Relaxed surfaces of Th2GaAs (P4/mmm)

Miller indices refer to the conventional cell with roughly a = 4.3 Å, c = 6.1 Å. A slab's termination, or an adsorbate's site, needn't be the most stable one. Unless it was free, the lattice is the bulk crystal's, which may come from another functional.

A (110) slab (3 As, 3 Ga and 6 Th atoms), relaxed in RPBE:
12
Lattice="6.1072 0 0 0 6.0902 0 0 0 21.7102" pbc="T T F"
As 3.054 0 7.705
Ga 0 3.045 7.72
Th 0 0 7.906
Th 3.054 3.045 7.96
Ga 0 0 10.855
Th 3.054 0 10.855
Th 0 3.045 10.855
As 3.054 3.045 10.855
Th 3.054 3.045 13.75
Th 0 0 13.804
As 3.054 0 14.005
Ga 0 3.045 13.99

A (110) slab with N added as an adsorbate (3 As, 3 Ga, 1 N and 6 Th atoms), relaxed in RPBE with the first 8 atoms held:
13
Lattice="0 6.0902 0 -6.1072 0 0 0 0 21.7102" pbc="T T F"
As -3.054 0 6.455
Ga 0 3.045 6.47
Th 0 0 6.656
Th -3.054 3.045 6.71
Th -3.054 0 9.605
Ga 0 0 9.605
As -3.054 3.045 9.605
Th 0 3.045 9.605
Th -2.746 2.942 12.646
As -3.169 5.943 12.557
Th -0.071 0.256 12.731
Ga -5.798 3.295 12.865
N -1.02 2.016 13.64

A (110) slab (3 As, 3 Ga and 6 Th atoms), relaxed in RPBE with the first 8 atoms held:
12
Lattice="0 6.0902 0 -6.1072 0 0 0 0 21.7102" pbc="T T F"
As -3.054 0 6.455
Ga 0 3.045 6.47
Th 0 0 6.656
Th -3.054 3.045 6.71
Th -3.054 0 9.605
Ga 0 0 9.605
As -3.054 3.045 9.605
Th 0 3.045 9.605
Th -3.054 3.047 12.501
Th -0.002 0.003 12.557
Ga 0 3.048 12.737
As -3.055 0.002 12.752
